Relaxed structures from a DFT study of CH2CHCHCH2O adsorbed on Rh(111)

They can include metastable forms and reference structures, such as a clean host or a free molecule. Learned potentials proposed many of the starting structures, and made any amorphous part.

A slab (C4H6ORh64), relaxed in rev-vdW-DF2 with the first 32 atoms held:
75
Lattice="10.7803 0 0 -5.3901 9.336 0 0 0 22.5" pbc="T T F"
Rh 0 1.556 6
Rh 2.695 1.556 6
Rh 5.39 1.556 6
Rh 8.085 1.556 6
Rh -1.347 3.89 6
Rh 1.347 3.89 6
Rh 4.043 3.89 6
Rh 6.738 3.89 6
Rh -2.695 6.224 6
Rh 0 6.224 6
Rh 2.695 6.224 6
Rh 5.39 6.224 6
Rh -4.043 8.558 6
Rh -1.348 8.558 6
Rh 1.348 8.558 6
Rh 4.043 8.558 6
Rh 1.347 0.778 8.2
Rh 4.043 0.778 8.2
Rh 6.738 0.778 8.2
Rh 9.433 0.778 8.2
Rh 0 3.112 8.2
Rh 2.695 3.112 8.2
Rh 5.39 3.112 8.2
Rh 8.085 3.112 8.2
Rh -1.347 5.446 8.2
Rh 1.347 5.446 8.2
Rh 4.043 5.446 8.2
Rh 6.738 5.446 8.2
Rh -2.695 7.78 8.2
Rh 0 7.78 8.2
Rh 2.695 7.78 8.2
Rh 5.39 7.78 8.2
Rh 2.697 0.005 10.365
Rh 1.346 2.338 10.362
Rh 4.041 2.334 10.363
Rh 6.732 2.329 10.361
Rh 9.427 2.33 10.362
Rh 0.024 4.656 10.398
Rh 2.689 4.684 10.368
Rh 5.362 4.656 10.393
Rh 8.081 4.663 10.367
Rh -1.334 6.989 10.363
Rh 1.347 7.011 10.378
Rh 4.021 6.997 10.385
Rh 6.727 6.991 10.36
Rh 0.006 9.329 10.376
Rh 2.684 9.328 10.375
Rh 5.379 9.332 10.36
Rh -0.018 1.547 12.527
Rh 2.689 1.504 12.517
Rh 5.397 1.554 12.525
Rh 8.08 1.573 12.527
Rh -1.352 3.879 12.533
Rh 6.728 3.89 12.531
Rh -2.703 6.222 12.526
Rh -0.049 6.225 12.531
Rh 5.41 6.228 12.524
Rh -4.047 8.55 12.523
Rh -1.37 8.554 12.522
Rh 4.068 8.577 12.517
Rh 1.347 3.881 12.575
Rh 4.037 3.894 12.578
Rh 1.343 8.579 12.625
Rh 2.691 6.252 12.662
O 2.702 3.611 14.169
C 1.63 6.789 14.661
C 1.542 8.237 14.701
C 2.825 6.021 14.788
H 0.678 6.238 14.787
H 3.724 6.564 15.106
H 0.619 8.636 15.139
H 2.445 8.754 15.052
C 2.754 4.572 15.239
H 3.646 4.326 15.839
H 1.855 4.399 15.859

A slab (C4H6ORh64), relaxed in rev-vdW-DF2 with the first 32 atoms held:
75
Lattice="10.7803 0 0 -5.3901 9.336 0 0 0 22.5" pbc="T T F"
Rh 0 1.556 6
Rh 2.695 1.556 6
Rh 5.39 1.556 6
Rh 8.085 1.556 6
Rh -1.347 3.89 6
Rh 1.347 3.89 6
Rh 4.043 3.89 6
Rh 6.738 3.89 6
Rh -2.695 6.224 6
Rh 0 6.224 6
Rh 2.695 6.224 6
Rh 5.39 6.224 6
Rh -4.043 8.558 6
Rh -1.348 8.558 6
Rh 1.348 8.558 6
Rh 4.043 8.558 6
Rh 1.347 0.778 8.2
Rh 4.043 0.778 8.2
Rh 6.738 0.778 8.2
Rh 9.433 0.778 8.2
Rh 0 3.112 8.2
Rh 2.695 3.112 8.2
Rh 5.39 3.112 8.2
Rh 8.085 3.112 8.2
Rh -1.347 5.446 8.2
Rh 1.347 5.446 8.2
Rh 4.043 5.446 8.2
Rh 6.738 5.446 8.2
Rh -2.695 7.78 8.2
Rh 0 7.78 8.2
Rh 2.695 7.78 8.2
Rh 5.39 7.78 8.2
Rh 0.001 0.006 10.359
Rh 2.699 0.003 10.375
Rh 5.37 0.005 10.368
Rh 8.071 0.004 10.363
Rh -1.349 2.338 10.362
Rh 1.363 2.324 10.389
Rh 6.716 2.33 10.373
Rh 4.034 2.351 10.393
Rh -2.7 4.675 10.36
Rh 0.009 4.667 10.378
Rh 2.7 4.665 10.376
Rh 5.375 4.668 10.379
Rh -4.045 7.006 10.357
Rh -1.353 7.022 10.378
Rh 1.338 7.004 10.36
Rh 4.036 7.005 10.359
Rh -0.039 1.555 12.523
Rh 5.422 1.567 12.533
Rh 8.08 1.562 12.528
Rh -1.365 3.9 12.529
Rh 6.748 3.901 12.524
Rh -2.712 6.223 12.522
Rh -0.017 6.238 12.529
Rh 5.38 6.238 12.521
Rh 2.677 6.255 12.518
Rh -4.086 8.553 12.517
Rh 1.346 8.558 12.523
Rh 4.028 8.566 12.524
Rh 2.666 1.558 12.631
Rh 1.305 3.908 12.552
Rh 4.024 3.917 12.603
Rh -1.373 8.544 12.636
C 3.778 1.026 14.622
H 1.742 3.801 14.597
O 3.841 3.898 14.588
H 4.732 1.583 14.714
C 2.591 1.812 14.737
C -1.547 8.917 14.712
C 2.688 3.294 15.041
H 1.694 1.317 15.133
H -2.454 8.42 15.08
H -0.623 8.514 15.143
H 2.588 3.48 16.135

A slab (C4H6ORh64), relaxed in rev-vdW-DF2 with the first 32 atoms held:
75
Lattice="10.7803 0 0 -5.3901 9.336 0 0 0 22.5" pbc="T T F"
Rh 0 1.556 6
Rh 2.695 1.556 6
Rh 5.39 1.556 6
Rh 8.085 1.556 6
Rh -1.347 3.89 6
Rh 1.347 3.89 6
Rh 4.043 3.89 6
Rh 6.738 3.89 6
Rh -2.695 6.224 6
Rh 0 6.224 6
Rh 2.695 6.224 6
Rh 5.39 6.224 6
Rh -4.043 8.558 6
Rh -1.348 8.558 6
Rh 1.348 8.558 6
Rh 4.043 8.558 6
Rh 1.347 0.778 8.2
Rh 4.043 0.778 8.2
Rh 6.738 0.778 8.2
Rh 9.433 0.778 8.2
Rh 0 3.112 8.2
Rh 2.695 3.112 8.2
Rh 5.39 3.112 8.2
Rh 8.085 3.112 8.2
Rh -1.347 5.446 8.2
Rh 1.347 5.446 8.2
Rh 4.043 5.446 8.2
Rh 6.738 5.446 8.2
Rh -2.695 7.78 8.2
Rh 0 7.78 8.2
Rh 2.695 7.78 8.2
Rh 5.39 7.78 8.2
Rh 2.688 0.008 10.361
Rh 5.377 0.024 10.378
Rh 8.072 0.007 10.357
Rh 10.772 0.001 10.362
Rh 1.35 2.34 10.364
Rh 6.721 2.336 10.381
Rh 9.419 2.337 10.36
Rh 4.049 2.357 10.422
Rh -0.014 4.67 10.361
Rh 2.699 4.666 10.364
Rh 5.396 4.661 10.363
Rh 8.069 4.662 10.379
Rh -1.366 7.007 10.361
Rh 1.342 7.008 10.365
Rh 4.038 7.001 10.359
Rh 6.71 6.989 10.397
Rh 0.004 1.555 12.526
Rh 2.669 1.557 12.53
Rh 8.121 1.555 12.515
Rh -1.347 3.894 12.529
Rh 1.315 3.892 12.526
Rh -2.697 6.228 12.531
Rh -0.025 6.227 12.526
Rh 2.632 6.257 12.512
Rh 1.334 8.542 12.517
Rh -4.058 8.558 12.528
Rh -1.375 8.553 12.52
Rh 4.032 8.579 12.521
Rh 4.022 3.927 12.57
Rh 6.758 3.86 12.631
Rh 5.382 6.223 12.564
Rh 5.399 1.534 12.716
O 4.524 5.269 14.197
C 5.417 2.378 14.725
C 6.245 3.597 14.689
C 5.933 1.056 14.763
H 7.01 0.909 14.912
H 4.367 2.517 15.013
H 5.306 0.251 15.154
H 7.234 3.479 15.159
C 5.498 4.827 15.165
H 6.191 5.658 15.369
H 4.931 4.608 16.093

A slab (C4H6ORh64), relaxed in rev-vdW-DF2 with the first 32 atoms held:
75
Lattice="10.7803 0 0 -5.3901 9.336 0 0 0 22.5" pbc="T T F"
Rh 0 1.556 6
Rh 2.695 1.556 6
Rh 5.39 1.556 6
Rh 8.085 1.556 6
Rh -1.347 3.89 6
Rh 1.347 3.89 6
Rh 4.043 3.89 6
Rh 6.738 3.89 6
Rh -2.695 6.224 6
Rh 0 6.224 6
Rh 2.695 6.224 6
Rh 5.39 6.224 6
Rh -4.043 8.558 6
Rh -1.348 8.558 6
Rh 1.348 8.558 6
Rh 4.043 8.558 6
Rh 1.347 0.778 8.2
Rh 4.043 0.778 8.2
Rh 6.738 0.778 8.2
Rh 9.433 0.778 8.2
Rh 0 3.112 8.2
Rh 2.695 3.112 8.2
Rh 5.39 3.112 8.2
Rh 8.085 3.112 8.2
Rh -1.347 5.446 8.2
Rh 1.347 5.446 8.2
Rh 4.043 5.446 8.2
Rh 6.738 5.446 8.2
Rh -2.695 7.78 8.2
Rh 0 7.78 8.2
Rh 2.695 7.78 8.2
Rh 5.39 7.78 8.2
Rh 2.687 0.003 10.361
Rh 4.034 2.34 10.362
Rh 6.736 2.33 10.361
Rh 9.431 2.335 10.36
Rh 1.338 2.35 10.377
Rh -0.005 4.685 10.377
Rh 2.692 4.695 10.389
Rh 5.378 4.674 10.36
Rh 8.082 4.67 10.359
Rh -1.347 7 10.378
Rh 1.333 6.995 10.394
Rh 4.033 7.014 10.375
Rh 6.731 7.008 10.358
Rh 0.012 9.328 10.373
Rh 2.694 9.326 10.369
Rh 5.371 9.33 10.38
Rh -0.013 1.555 12.526
Rh 2.687 1.552 12.529
Rh 5.379 1.565 12.527
Rh 8.077 1.571 12.525
Rh -1.372 3.877 12.517
Rh 4.057 3.872 12.525
Rh 6.73 3.886 12.523
Rh -2.715 6.223 12.521
Rh 5.411 6.208 12.517
Rh -4.039 8.561 12.526
Rh -1.373 8.576 12.523
Rh 1.303 8.594 12.533
Rh 1.351 3.865 12.555
Rh -0.021 6.21 12.605
Rh 2.708 6.214 12.625
Rh 4.06 8.558 12.633
H 1.23 4.318 14.601
O 0.088 6.08 14.589
C 2.603 7.474 14.62
C 2.52 6.053 14.736
H 1.642 8.021 14.705
C 3.819 8.255 14.714
C 1.192 5.391 15.043
H 3.399 5.529 15.134
H 4.703 7.723 15.089
H 3.703 9.261 15.134
H 1.083 5.216 16.138

A slab (C4H6ORh64), relaxed in rev-vdW-DF2 with the first 32 atoms held:
75
Lattice="10.7803 0 0 -5.3901 9.336 0 0 0 22.5" pbc="T T F"
Rh 0 1.556 6
Rh 2.695 1.556 6
Rh 5.39 1.556 6
Rh 8.085 1.556 6
Rh -1.347 3.89 6
Rh 1.347 3.89 6
Rh 4.043 3.89 6
Rh 6.738 3.89 6
Rh -2.695 6.224 6
Rh 0 6.224 6
Rh 2.695 6.224 6
Rh 5.39 6.224 6
Rh -4.043 8.558 6
Rh -1.348 8.558 6
Rh 1.348 8.558 6
Rh 4.043 8.558 6
Rh 1.347 0.778 8.2
Rh 4.043 0.778 8.2
Rh 6.738 0.778 8.2
Rh 9.433 0.778 8.2
Rh 0 3.112 8.2
Rh 2.695 3.112 8.2
Rh 5.39 3.112 8.2
Rh 8.085 3.112 8.2
Rh -1.347 5.446 8.2
Rh 1.347 5.446 8.2
Rh 4.043 5.446 8.2
Rh 6.738 5.446 8.2
Rh -2.695 7.78 8.2
Rh 0 7.78 8.2
Rh 2.695 7.78 8.2
Rh 5.39 7.78 8.2
Rh 0.003 0.004 10.365
Rh 2.7 0.002 10.37
Rh 5.374 0.007 10.379
Rh 8.072 0.004 10.366
Rh -1.341 2.333 10.368
Rh 1.361 2.33 10.366
Rh 4.036 2.313 10.423
Rh 6.719 2.329 10.377
Rh -2.697 4.678 10.359
Rh 0 4.674 10.36
Rh 2.697 4.662 10.363
Rh 5.383 4.667 10.362
Rh -4.042 7.022 10.386
Rh -1.35 7.019 10.374
Rh 1.339 7.01 10.358
Rh 4.039 7.008 10.361
Rh -0.037 1.589 12.524
Rh 8.102 1.571 12.526
Rh -1.349 3.905 12.527
Rh 1.341 3.909 12.523
Rh 4.025 3.922 12.53
Rh 6.749 3.921 12.52
Rh -2.692 6.222 12.526
Rh -0.001 6.221 12.525
Rh 2.691 6.226 12.523
Rh 5.38 6.221 12.53
Rh 1.363 8.536 12.53
Rh 4.02 8.556 12.523
Rh 5.431 1.596 12.589
Rh -4.076 8.533 12.564
Rh -1.321 8.556 12.614
Rh 2.69 1.537 12.656
C 1.652 0.593 14.435
O 5.75 1.507 14.545
H -4.038 8.84 14.536
C 3.036 0.867 14.679
C -1.346 9.131 14.657
H 0.803 8.819 14.819
H 0.891 1.245 14.881
C 5.424 0.264 15.094
H -1.667 8.185 15.127
H 3.31 1.809 15.17
H 5.474 0.36 16.203
